Relaxed surfaces of Ta2CuZn3 (P63/mmc)

Miller indices refer to the conventional cell with roughly a = 5.0 Å, c = 7.9 Å. A slab's termination, or an adsorbate's site, needn't be the most stable one. Unless it was free, the lattice is the bulk crystal's, which may come from another functional.

A (10-10) slab (12 Cu, 24 Ta and 36 Zn atoms, net moment 2.5 μB), relaxed in r2SCAN:
72
Lattice="7.9416 0 0 0 9.9804 0 0 0 27.8649" pbc="T T F"
Cu 7.929 0 7.779
Cu 3.983 4.99 7.779
Zn 5.838 1.269 8.154
Zn 6.075 3.721 8.154
Zn 6.074 6.26 8.154
Zn 5.837 8.712 8.154
Zn 2.213 0.001 8.739
Zn 1.758 4.991 8.739
Ta 0.554 2.441 9.008
Ta 3.416 2.551 9.011
Ta 3.417 7.431 9.008
Ta 0.554 7.541 9.011
Ta 4.485 -0.001 10.291
Ta 7.426 0.001 10.318
Zn 5.955 2.495 10.314
Ta 4.487 4.992 10.318
Ta 7.427 4.989 10.291
Zn 5.958 7.486 10.314
Zn 1.992 1.201 11.028
Zn 1.977 3.789 11.028
Zn 1.979 6.192 11.028
Zn 1.993 8.78 11.028
Cu 0.008 2.487 11.784
Cu 3.961 2.503 11.786
Cu 0.01 7.494 11.786
Cu 3.963 7.477 11.784
Zn 5.95 1.219 12.51
Zn 5.963 3.771 12.51
Zn 5.962 6.209 12.51
Zn 5.949 8.762 12.51
Ta 0.537 -0.001 13.203
Ta 3.436 0.001 13.202
Zn 1.984 2.495 13.249
Ta 0.535 4.991 13.202
Ta 3.434 4.989 13.203
Zn 1.987 7.485 13.249
Zn 5.954 0 14.616
Zn 5.958 4.99 14.616
Ta 4.508 2.496 14.662
Ta 7.407 2.494 14.663
Ta 4.506 7.484 14.663
Ta 7.405 7.486 14.662
Zn 1.979 1.276 15.355
Zn 1.979 3.714 15.355
Zn 1.991 6.266 15.355
Zn 1.992 8.704 15.355
Cu 3.979 0.008 16.081
Cu 3.981 4.982 16.079
Cu 7.934 4.998 16.081
Cu 7.932 9.972 16.079
Zn 5.963 1.294 16.837
Zn 5.964 3.696 16.837
Zn 5.95 6.284 16.837
Zn 5.948 8.686 16.837
Ta 3.455 2.494 17.546
Ta 0.516 7.484 17.546
Zn 1.984 0 17.551
Ta 0.514 2.496 17.574
Zn 1.987 4.99 17.551
Ta 3.457 7.486 17.574
Ta 4.524 0.054 18.857
Ta 4.525 4.934 18.854
Ta 7.388 5.044 18.857
Ta 7.387 9.925 18.854
Zn 6.183 2.494 19.126
Zn 5.729 7.485 19.126
Zn 1.867 1.226 19.711
Zn 1.867 3.764 19.711
Zn 2.103 6.216 19.711
Zn 2.104 8.754 19.711
Cu 3.958 2.495 20.086
Cu 0.013 7.486 20.086

A (10-10) slab (6 Cu, 12 Ta and 18 Zn atoms), relaxed in r2SCAN:
36
Lattice="4.9902 0 0 0 7.9416 0 0 0 26.4845" pbc="T T F"
Zn 2.495 5.956 7.337
Ta 0 4.616 7.741
Ta 0 7.296 7.741
Zn 1.21 1.985 8.115
Zn 3.78 1.985 8.115
Cu 2.495 3.973 8.828
Cu 2.495 7.939 8.828
Zn 1.26 5.956 9.749
Zn 3.73 5.956 9.749
Ta 0 0.493 10.321
Ta 0 3.478 10.321
Zn 2.495 1.985 10.361
Ta 2.495 4.497 11.807
Zn 0 5.956 11.815
Ta 2.495 7.415 11.807
Zn 1.274 1.985 12.477
Zn 3.716 1.985 12.477
Cu 0 0 13.242
Cu 0 3.971 13.242
Zn 1.274 5.956 14.008
Zn 3.716 5.956 14.008
Ta 2.495 0.526 14.677
Zn 0 1.985 14.669
Ta 2.495 3.444 14.677
Zn 2.495 5.956 16.123
Ta 0 4.464 16.164
Ta 0 7.448 16.164
Zn 1.26 1.985 16.735
Zn 3.73 1.985 16.735
Cu 2.495 0.003 17.656
Cu 2.495 3.968 17.656
Zn 1.21 5.956 18.37
Zn 3.78 5.956 18.37
Ta 0 0.645 18.743
Ta 0 3.325 18.743
Zn 2.495 1.985 19.148

A (11-20) slab (10 Cu, 20 Ta and 30 Zn atoms, net moment 2 μB), relaxed in r2SCAN:
60
Lattice="7.9416 0 0 0 8.6433 0 0 0 27.3234" pbc="T T F"
Zn 5.956 0.507 7.438
Zn 1.985 8.136 7.438
Zn 5.956 2.832 8.546
Zn 1.985 5.812 8.546
Ta 0.499 1.383 8.806
Ta 3.472 1.383 8.806
Cu 0 4.322 8.783
Cu 3.971 4.322 8.783
Ta 4.469 7.26 8.806
Ta 7.443 7.26 8.806
Zn 5.956 0.751 9.943
Zn 1.985 3.56 9.85
Zn 5.956 5.083 9.85
Zn 1.985 7.893 9.943
Ta 4.493 2.852 11.123
Ta 7.419 2.852 11.123
Ta 0.523 5.791 11.123
Ta 3.448 5.791 11.123
Cu 0 0 11.22
Cu 3.971 0 11.22
Zn 1.985 1.484 11.214
Zn 5.956 7.159 11.214
Zn 1.985 3.62 12.355
Zn 5.956 5.023 12.355
Zn 5.956 0.744 12.461
Zn 1.985 7.899 12.461
Ta 0.522 1.454 13.662
Ta 3.449 1.454 13.662
Zn 5.956 2.866 13.662
Cu 0 4.322 13.662
Cu 3.971 4.322 13.662
Zn 1.985 5.778 13.662
Ta 4.493 7.189 13.662
Ta 7.419 7.189 13.662
Zn 5.956 0.744 14.862
Zn 1.985 7.899 14.862
Zn 1.985 3.62 14.968
Zn 5.956 5.023 14.968
Cu 0 0 16.104
Cu 3.971 0 16.104
Zn 1.985 1.484 16.11
Zn 5.956 7.159 16.11
Ta 4.493 2.852 16.201
Ta 7.419 2.852 16.201
Ta 0.523 5.791 16.201
Ta 3.448 5.791 16.201
Zn 5.956 0.751 17.381
Zn 1.985 7.893 17.381
Zn 1.985 3.56 17.473
Zn 5.956 5.083 17.473
Ta 0.499 1.383 18.517
Ta 3.472 1.383 18.517
Cu 0 4.322 18.54
Cu 3.971 4.322 18.54
Ta 4.469 7.26 18.517
Ta 7.443 7.26 18.517
Zn 5.956 2.832 18.777
Zn 1.985 5.812 18.777
Zn 5.956 0.507 19.885
Zn 1.985 8.136 19.885

A (20-21) slab (10 Cu, 20 Ta and 30 Zn atoms, net moment 3.8 μB), relaxed in r2SCAN with the first 20 atoms held:
60
Lattice="4.9902 0 0 2.4951 16.4607 0 0 0 24.839" pbc="T T F"
Cu 4.99 15.326 10.578
Zn 2.495 4.999 10.722
Ta 2.495 10.607 10.786
Zn 3.717 13.217 10.766
Zn 6.264 13.217 10.766
Ta 4.99 6.397 11.134
Cu 2.495 2.697 11.62
Ta 2.495 15.457 12.106
Zn 2.495 0.395 12.518
Zn 3.769 8.637 12.474
Zn 6.212 8.637 12.474
Ta 4.99 11.247 12.454
Cu 2.495 6.528 12.663
Zn 2.495 12.662 12.807
Ta 4.99 1.809 12.871
Zn 1.221 4.42 12.851
Zn 3.769 4.42 12.851
Ta 4.99 14.06 13.219
Cu 2.495 10.36 13.705
Ta 4.99 6.66 14.191
Cu 4.99 3.597 7.805
Zn 4.99 1.247 8.095
Ta 2.495 0.067 8.184
Zn 3.717 9.731 8.303
Zn 6.264 9.731 8.303
Zn 4.99 13.823 8.415
Ta 2.495 12.318 8.507
Zn 1.276 5.527 8.622
Zn 3.714 5.527 8.622
Cu 4.99 7.621 8.717
Ta 2.495 2.83 8.789
Ta 2.495 15.132 9.102
Cu 4.99 11.551 9.424
Ta 2.495 7.748 9.994
Zn 1.193 0.97 10.4
Zn 3.797 0.97 10.4
Ta 4.99 3.547 10.369
Zn 4.99 9.275 10.474
Zn 3.746 16.286 14.542
Zn 6.235 16.286 14.542
Ta 2.495 2.408 14.568
Zn 2.495 8.056 14.587
Cu 2.495 14.195 14.736
Zn 4.99 3.788 14.861
Zn 3.799 12.091 14.901
Zn 6.181 12.091 14.901
Ta 4.99 9.527 14.98
Ta 2.495 5.314 15.334
Cu 4.99 1.487 15.921
Ta 4.99 14.358 16.225
Ta 2.495 10.22 16.476
Cu 4.99 5.48 16.617
Zn 1.253 7.634 16.678
Zn 3.738 7.634 16.678
Ta 2.495 0.697 16.814
Zn 2.495 15.659 16.915
Zn 1.272 3.326 17.017
Zn 3.718 3.326 17.017
Zn 4.99 11.564 17.133
Ta 2.495 12.945 17.123

A (10-11) slab (12 Cu, 24 Ta and 36 Zn atoms), relaxed in r2SCAN:
72
Lattice="9.3793 0 0 -2.655 9.6208 0 0 0 26.288" pbc="T T F"
Zn 1.598 1.757 7.74
Zn -0.393 8.926 7.736
Cu 6.456 9.546 7.733
Zn 1.024 4.127 7.812
Zn 0.335 6.606 7.812
Ta 3.748 3.613 8.533
Ta 2.437 8.447 8.521
Zn 5.858 1.623 8.801
Zn 4.521 6.42 8.802
Ta 8.474 2.294 9.058
Ta 7.125 7.182 9.05
Cu 3.45 0.945 9.213
Cu 2.095 5.759 9.286
Zn -0.472 5.044 9.558
Zn 1.067 0.295 9.763
Ta 6.174 4.292 9.791
Ta 4.878 9.112 9.785
Ta 1.605 3.023 10.343
Ta 0.274 7.851 10.339
Zn 5.032 0.095 10.945
Zn 4.363 2.497 10.954
Zn 3.71 4.898 10.961
Zn 3.049 7.32 10.952
Cu 5.388 6.657 11.246
Cu 6.716 1.857 11.253
Zn -0.968 3.653 11.541
Zn -1.611 5.989 11.537
Zn -0.305 1.178 11.567
Zn -2.312 8.45 11.562
Ta 2.493 0.69 12.136
Ta 1.15 5.492 12.097
Zn 3.059 3.439 12.803
Ta 5.84 4.198 12.761
Zn 1.728 8.234 12.794
Ta 4.492 9.008 12.773
Cu 0.707 2.792 13.143
Cu -0.621 7.585 13.145
Ta 4.974 1.369 13.515
Zn 7.739 2.143 13.494
Ta 3.626 6.179 13.527
Zn 6.407 6.938 13.485
Ta 0.249 0.067 14.152
Ta -1.063 4.885 14.191
Zn 2.399 1.927 14.726
Zn 1.055 6.724 14.747
Zn 0.392 9.2 14.721
Zn 1.698 4.388 14.751
Cu 4.078 3.721 15.042
Cu 2.751 8.521 15.035
Zn 7.089 0.661 15.343
Zn 6.417 3.057 15.336
Zn 5.756 5.48 15.327
Zn 5.103 7.88 15.334
Ta -0.187 2.526 15.949
Ta -1.518 7.355 15.945
Zn 1.675 0.461 16.525
Ta 4.588 1.266 16.503
Ta 3.292 6.085 16.497
Zn 0.559 5.333 16.729
Cu 7.371 4.619 17.002
Cu 6.016 9.432 17.075
Ta 2.341 3.195 17.238
Ta 0.992 8.084 17.23
Zn 4.945 3.957 17.486
Zn 3.608 8.755 17.487
Ta 7.029 1.931 17.767
Ta 5.718 6.765 17.755
Zn -0.248 3.772 18.476
Zn -0.937 6.251 18.476
Zn -1.512 8.62 18.548
Cu 3.01 0.832 18.555
Zn 0.48 1.451 18.552

A (0001) slab (4 Cu, 8 Ta and 12 Zn atoms, net moment 2.7 μB), relaxed in r2SCAN with the first 8 atoms held:
24
Lattice="4.9902 0 0 -2.4951 4.3216 0 0 0 29.3257" pbc="T T F"
Ta 2.495 1.441 12.878
Cu 0 0 13.406
Ta 0 2.881 13.934
Zn 1.274 0.735 15.392
Zn 3.717 0.735 15.392
Zn 2.495 2.851 15.392
Ta 0 2.881 16.849
Cu 0 0 17.377
Zn 1.246 0.719 7.475
Zn 3.744 0.719 7.475
Zn 2.495 2.883 7.475
Ta 0 2.881 8.882
Cu 0 0 9.469
Ta 2.495 1.441 9.875
Zn 0 1.477 11.42
Zn -1.216 3.583 11.42
Zn 1.216 3.583 11.42
Ta 2.495 1.441 17.938
Zn 0 1.459 19.36
Zn -1.232 3.592 19.36
Zn 1.232 3.592 19.36
Ta 2.495 1.441 20.861
Cu 0 0 21.456
Ta 0 2.881 21.685

A (11-22) slab (10 Cu, 20 Ta and 30 Zn atoms, net moment 4.4 μB), relaxed in r2SCAN:
60
Lattice="8.6433 0 0 0 9.3793 0 0 0 25.4632" pbc="T T F"
Zn 1.475 5.049 7.573
Zn 7.904 4.297 8.358
Zn 3.617 4.361 8.393
Zn 4.954 8.977 8.43
Zn 0.945 9.087 8.391
Ta 7.285 1.556 8.497
Ta 5.756 6.248 8.501
Cu 0.012 6.653 8.546
Cu 4.198 1.872 8.636
Ta 1.324 2.441 8.873
Ta 2.967 7.087 8.891
Zn 7.195 8.404 9.446
Zn 5.785 3.678 9.456
Ta 2.87 0.214 10.313
Ta 1.478 4.911 10.371
Cu 0.008 0.672 10.636
Zn 7.902 3.13 10.616
Cu 4.339 5.365 10.64
Zn 0.748 7.728 10.633
Zn 5.082 7.791 10.635
Zn 3.588 3.054 10.659
Ta 5.805 1.173 10.844
Ta 7.194 5.876 10.856
Zn 1.469 2.358 11.695
Zn 2.856 7.058 11.707
Ta 5.772 3.639 12.436
Ta 7.202 8.334 12.428
Zn 3.596 1.731 12.692
Cu 0 4.069 12.732
Zn 0.726 6.425 12.701
Cu 4.322 8.759 12.732
Zn 7.917 1.714 12.763
Zn 5.048 6.408 12.772
Ta 2.871 4.499 13.027
Ta 1.441 9.184 13.035
Zn 5.787 1.081 13.756
Zn 7.175 5.781 13.768
Ta 1.45 2.263 14.607
Ta 2.839 6.965 14.619
Zn 3.561 0.348 14.828
Zn 7.895 0.41 14.83
Cu 4.305 2.774 14.823
Zn 0.741 5.009 14.847
Zn 5.056 5.085 14.805
Cu 8.636 7.467 14.827
Ta 7.165 3.228 15.093
Ta 5.773 7.925 15.15
Zn 2.858 4.46 16.007
Zn 1.449 9.114 16.017
Ta 5.676 1.052 16.572
Ta 7.319 5.697 16.59
Cu 4.446 6.267 16.827
Cu 8.631 1.485 16.917
Ta 2.887 1.89 16.962
Ta 1.359 6.582 16.966
Zn 3.689 8.541 17.033
Zn 0.739 3.842 17.106
Zn 5.027 3.778 17.07
Zn 7.699 8.431 17.072
Zn 7.169 3.09 17.89

A (21-30) slab (14 Cu, 28 Ta and 42 Zn atoms, net moment 0.5 μB), relaxed in r2SCAN:
84
Lattice="7.9416 0 0 0 13.2028 0 0 0 25.7895" pbc="T T F"
Zn 5.956 5.411 7.477
Zn 1.985 10.854 7.619
Zn 1.985 4.596 7.661
Ta 4.541 12.19 7.804
Ta 7.372 12.19 7.804
Zn 5.956 1.519 8.122
Zn 5.956 7.927 8.126
Cu 3.981 9.422 8.102
Cu 7.931 9.422 8.102
Zn 1.985 13.176 8.433
Ta 0.489 6.618 8.661
Ta 3.482 6.618 8.661
Zn 5.956 10.313 9.12
Ta 4.519 3.788 9.175
Ta 7.393 3.788 9.175
Zn 1.985 2.436 9.257
Zn 1.985 8.91 9.299
Cu 0.01 0.992 9.552
Cu 3.961 0.992 9.552
Zn 5.956 6.145 9.897
Zn 5.956 12.729 10.031
Ta 0.494 11.34 10.128
Ta 3.477 11.34 10.128
Zn 1.985 4.694 10.166
Zn 5.956 1.908 10.741
Ta 4.496 8.429 10.701
Ta 7.417 8.429 10.701
Zn 1.985 0.475 10.983
Zn 1.985 7.115 11.021
Cu -0.001 5.653 11.282
Cu 3.971 5.653 11.282
Zn 5.956 10.812 11.519
Zn 5.956 4.219 11.585
Zn 1.985 9.429 11.742
Ta 0.515 2.845 11.774
Ta 3.456 2.845 11.774
Ta 4.494 0.004 12.346
Ta 7.419 0.004 12.346
Zn 5.956 6.611 12.415
Zn 1.985 11.824 12.599
Zn 1.985 5.181 12.657
Cu 0 10.374 12.895
Cu 3.971 10.374 12.895
Zn 5.956 2.364 13.132
Zn 5.956 8.923 13.191
Zn 1.985 0.933 13.375
Ta 0.523 7.54 13.444
Ta 3.448 7.54 13.444
Ta 4.486 4.699 14.016
Ta 7.427 4.699 14.016
Zn 5.956 11.319 14.048
Zn 1.985 3.325 14.205
Zn 1.985 9.935 14.271
Cu 0.001 1.891 14.508
Cu 3.97 1.891 14.508
Zn 5.956 0.43 14.769
Zn 5.956 7.07 14.807
Zn 1.985 5.637 15.049
Ta 0.525 12.319 15.089
Ta 3.446 12.319 15.089
Zn 5.956 2.85 15.623
Ta 4.465 9.407 15.662
Ta 7.448 9.407 15.662
Zn 1.985 8.018 15.759
Zn 1.985 1.399 15.892
Cu 3.981 6.552 16.238
Cu 7.932 6.552 16.238
Zn 5.956 5.109 16.532
Zn 5.956 11.837 16.491
Ta 0.548 3.756 16.614
Ta 3.423 3.756 16.614
Zn 1.985 10.434 16.67
Ta 4.46 0.926 17.128
Ta 7.453 0.926 17.128
Zn 5.956 7.571 17.357
Zn 1.985 6.026 17.668
Cu 0.01 11.325 17.687
Cu 3.96 11.325 17.687
Zn 1.985 12.82 17.664
Ta 0.57 8.557 17.985
Ta 3.401 8.557 17.985
Zn 5.956 2.949 18.128
Zn 5.956 9.893 18.17
Zn 1.985 2.134 18.312

A (11-21) slab (10 Cu, 20 Ta and 30 Zn atoms, net moment 3.2 μB), relaxed in r2SCAN with the first 21 atoms held:
60
Lattice="8.6433 0 0 4.3216 8.3244 0 0 0 26.777" pbc="T T F"
Ta 2.881 1.789 11.433
Cu 8.643 2.293 11.591
Ta 5.762 2.796 11.749
Zn 0.735 0.017 12.211
Zn 5.057 0.032 12.161
Zn 10.114 4.187 12.186
Ta 5.762 5.577 12.623
Cu 8.643 6.081 12.781
Ta 11.524 6.584 12.939
Zn 3.586 3.821 13.351
Zn 7.908 3.805 13.401
Zn 7.173 7.975 13.376
Ta 7.203 1.041 13.813
Cu 4.322 1.545 13.971
Ta 1.441 2.048 14.129
Zn 5.057 7.609 14.541
Zn 5.792 3.439 14.566
Zn 9.379 7.593 14.591
Ta 10.084 4.829 15.003
Cu 4.322 5.333 15.161
Ta 7.203 5.836 15.32
Zn 9.187 1.545 7.455
Ta 5.694 7.143 8.132
Cu 8.626 7.42 8.242
Ta 11.72 8.011 8.368
Zn 2.851 1.173 8.472
Zn 8.034 5.11 8.501
Zn 3.433 5.308 8.501
Ta 7.27 2.457 9.202
Cu 4.241 3.011 9.279
Ta 10.061 3.504 9.427
Zn 5.081 0.801 9.745
Zn 5.795 4.872 9.691
Zn 0.794 0.792 9.856
Ta 10.096 6.308 10.216
Cu 4.334 6.784 10.465
Ta 7.164 7.326 10.51
Zn 7.168 0.374 11.049
Zn 3.594 4.564 11.035
Zn 7.89 4.6 10.967
Zn 7.911 3.062 15.72
Zn 11.491 7.246 15.708
Zn 3.59 3.02 15.804
Ta 2.851 0.309 16.222
Cu 8.659 0.834 16.299
Ta 5.81 1.313 16.498
Zn 5.111 6.833 16.907
Zn 1.483 2.746 17.016
Zn 9.401 6.861 17.014
Ta 5.74 4.103 17.358
Cu 8.595 4.636 17.435
Ta 2.935 5.169 17.55
Zn 7.976 2.336 18.259
Zn 3.597 2.516 18.286
Zn 7.172 6.425 18.276
Ta 11.682 7.927 18.417
Cu 4.216 0.158 18.591
Ta 1.432 0.478 18.627
Zn 5.81 1.853 19.198
Zn 4.86 6.089 19.303

A (10-12) slab (16 Cu, 32 Ta and 48 Zn atoms, net moment 2.5 μB), relaxed in r2SCAN:
96
Lattice="9.9804 0 0 0 11.7378 0 0 0 26.5959" pbc="T T F"
Cu 2.491 5.473 7.596
Cu 9.978 11.345 7.614
Zn 2.481 8.501 7.883
Zn 7.509 8.558 7.912
Zn 1.267 1.826 8.301
Zn 8.707 1.859 8.278
Ta 0.04 4.321 8.288
Ta 4.95 4.346 8.289
Zn 3.692 1.907 8.395
Zn 6.289 1.941 8.37
Ta 2.471 10.948 8.932
Ta 7.505 10.978 8.935
Ta 9.974 9.251 9.138
Ta 5.004 9.197 9.152
Zn 6.251 6.624 9.26
Zn 8.725 6.634 9.26
Zn 1.192 6.705 9.32
Zn 3.791 6.691 9.325
Zn 4.992 0.168 9.688
Ta 2.489 4.084 9.777
Ta 7.494 4.097 9.76
Zn 9.976 0.261 9.962
Cu 4.996 2.604 10.404
Cu 9.974 2.657 10.355
Cu 2.5 8.486 10.412
Cu 7.48 8.458 10.418
Ta 2.482 1.224 10.93
Ta 7.495 1.226 10.932
Zn 4.993 5.137 10.856
Zn 9.978 5.152 10.863
Zn 3.776 10.445 11.343
Zn 6.208 10.442 11.34
Zn 1.218 10.41 11.378
Zn 8.757 10.408 11.371
Ta 4.992 7.869 11.739
Ta 9.979 7.855 11.757
Ta 2.489 6.088 11.931
Ta 7.491 6.074 11.927
Zn 1.272 3.48 12.321
Zn 3.71 3.49 12.323
Zn 6.273 3.489 12.318
Zn 8.707 3.48 12.316
Ta 0.002 0.911 12.733
Ta 4.988 0.908 12.684
Zn 2.498 8.823 12.862
Zn 7.484 8.822 12.862
Cu 0 5.369 13.303
Cu 4.99 5.377 13.292
Cu 2.495 11.241 13.302
Cu 7.485 11.243 13.293
Zn 2.494 1.924 13.734
Zn 7.488 1.924 13.734
Ta 4.992 9.836 13.863
Ta 9.978 9.839 13.912
Zn 1.283 7.257 14.278
Zn 3.716 7.266 14.28
Zn 6.262 7.266 14.275
Zn 8.7 7.257 14.272
Ta 2.5 4.672 14.669
Ta 7.479 4.659 14.665
Ta 4.989 2.892 14.838
Ta 0.002 2.877 14.857
Zn 3.767 0.339 15.225
Zn 6.208 0.336 15.218
Zn 1.218 0.304 15.256
Zn 8.766 0.302 15.252
Zn 0.003 5.61 15.74
Zn 4.988 5.594 15.732
Ta 2.505 9.52 15.663
Ta 7.472 9.522 15.666
Cu 2.49 2.288 16.178
Cu 7.491 2.26 16.184
Cu 0.006 8.142 16.192
Cu 4.983 8.089 16.241
Zn 4.986 10.485 16.634
Ta 2.504 6.649 16.836
Ta 7.479 6.662 16.819
Zn 0.002 10.579 16.908
Zn 6.182 4.041 17.275
Zn 1.261 4.123 17.336
Zn 3.735 4.113 17.336
Zn 8.782 4.055 17.271
Ta 0.013 1.55 17.444
Ta 4.984 1.495 17.458
Ta 2.515 11.506 17.661
Ta 7.461 11.536 17.664
Zn 1.299 8.806 18.226
Zn 8.682 8.839 18.201
Ta 5.03 6.426 18.308
Ta 9.94 6.401 18.306
Zn 3.717 8.888 18.318
Zn 6.257 8.921 18.295
Zn 2.519 2.189 18.684
Zn 7.471 2.245 18.713
Cu 7.481 5.274 19
Cu 4.987 11.139 18.982

A (10-13) slab (10 Cu, 20 Ta and 30 Zn atoms, net moment 3.4 μB), relaxed in r2SCAN with the first 24 atoms held:
60
Lattice="4.9902 0 0 2.4951 15.2039 0 0 0 25.5644" pbc="T T F"
Ta 2.495 7.726 10.738
Zn 3.769 10.318 10.86
Zn 6.212 10.318 10.86
Cu 4.99 6.222 11.04
Ta 4.99 12.934 10.966
Ta 2.495 14.714 11.114
Zn 1.221 2.127 11.22
Zn 3.769 2.127 11.22
Ta 2.495 4.718 11.342
Zn 4.99 8.514 11.965
Cu 2.495 11.982 12.169
Zn 2.495 0.246 12.372
Ta 4.99 4.041 12.995
Zn 1.274 6.632 13.117
Zn 3.717 6.632 13.117
Ta 2.495 9.249 13.223
Cu 2.495 2.537 13.297
Ta 4.99 11.029 13.371
Zn 3.769 13.646 13.478
Zn 6.212 13.646 13.478
Ta 4.99 1.033 13.6
Zn 2.495 4.828 14.222
Cu 4.99 8.297 14.426
Zn 2.495 11.765 14.63
Zn 2.495 0.96 7.471
Cu 4.99 3.726 7.752
Zn 2.495 7.803 7.976
Zn 3.744 14.061 8.509
Zn 6.237 14.061 8.509
Cu 2.495 9.996 8.744
Ta 4.99 11.321 8.671
Ta 4.99 1.377 8.834
Zn 1.254 5.798 8.865
Zn 3.736 5.798 8.865
Ta 2.495 3.146 8.956
Ta 4.99 8.463 9.159
Zn 2.495 12.251 9.659
Cu 2.495 0.439 9.944
Zn 4.99 3.969 10.169
Ta 2.495 0.405 15.308
Zn 1.208 2.932 15.324
Zn 3.782 2.932 15.324
Ta 4.99 5.547 15.494
Cu 2.495 14.144 15.523
Ta 2.495 7.434 15.702
Zn 3.73 9.969 15.677
Zn 6.25 9.969 15.677
Ta 4.99 12.522 15.887
Zn 4.99 1.17 16.707
Cu 2.495 4.555 16.784
Zn 4.99 8.124 17
Ta 2.495 11.793 17.397
Ta 2.495 1.921 17.55
Ta 4.99 3.805 17.635
Zn 3.771 14.336 17.646
Zn 6.21 14.336 17.646
Cu 4.99 10.521 17.768
Ta 2.495 9.012 17.92
Zn 1.253 6.253 18.039
Zn 3.737 6.253 18.039

A (11-23) slab (12 Cu, 24 Ta and 36 Zn atoms, net moment 4.1 μB), relaxed in r2SCAN with the first 28 atoms held:
72
Lattice="8.6433 0 0 4.3216 10.9133 0 0 0 25.4321" pbc="T T F"
Zn 3.586 5.172 10.646
Zn 7.173 10.647 10.627
Ta 10.084 7.106 10.719
Cu 4.322 7.491 11.081
Ta 7.203 7.875 11.443
Zn 10.114 4.334 11.535
Zn 5.057 9.809 11.516
Ta 7.203 0.794 11.627
Zn 9.379 9.773 11.554
Cu 4.322 1.178 11.989
Ta 1.441 1.562 12.351
Zn 3.586 3.497 12.424
Zn 11.494 8.935 12.443
Zn 7.908 3.461 12.462
Ta 5.762 5.395 12.535
Cu 8.643 5.779 12.897
Ta 2.881 6.163 13.259
Zn 9.379 8.098 13.332
Zn 5.792 2.623 13.351
Zn 5.057 8.062 13.37
Ta 7.203 9.996 13.443
Cu 4.322 10.38 13.805
Zn 7.908 1.785 14.24
Ta 10.084 10.764 14.167
Zn 3.586 1.749 14.278
Zn 7.173 7.224 14.259
Ta 10.084 3.684 14.351
Cu 4.322 4.068 14.713
Cu 4.476 10.654 7.594
Zn 9.483 2.355 7.801
Zn 4.94 2.344 7.93
Ta 2.809 0.273 8.039
Zn 10.081 7.784 8.014
Ta 7.274 4.137 8.258
Cu 4.144 4.529 8.428
Zn 7.882 6.881 8.645
Zn 7.203 1.423 8.665
Zn 3.608 7.017 8.695
Ta 9.942 4.963 8.783
Ta 5.799 8.863 8.991
Cu 8.574 9.188 9.223
Zn 5.767 6.081 9.613
Ta 11.55 9.572 9.647
Zn 5.108 0.567 9.662
Ta 2.84 2.443 9.716
Zn 0.696 0.597 9.804
Cu 8.643 2.885 10.188
Ta 5.804 3.279 10.469
Zn 7.88 5.274 10.64
Ta 7.174 4.477 15.036
Zn 1.476 0.895 15.082
Zn 5.05 6.357 15.116
Zn 9.394 6.291 15.152
Ta 11.476 8.258 15.294
Cu 8.609 8.721 15.574
Zn 7.846 0.078 16.121
Ta 5.747 2.006 16.116
Ta 5.794 9.133 16.051
Zn 3.653 0.164 16.181
Zn 2.869 5.494 16.169
Cu 8.71 2.359 16.56
Ta 2.791 2.74 16.722
Ta 7.321 6.579 16.995
Zn 5.017 4.54 17.103
Zn 9.391 4.683 17.136
Zn 10.07 10.103 17.056
Cu 4.513 7.044 17.334
Ta 10.008 7.419 17.519
Ta 1.458 0.344 17.705
Zn 7.206 3.795 17.747
Zn 3.663 9.209 17.845
Zn 7.78 9.145 17.933
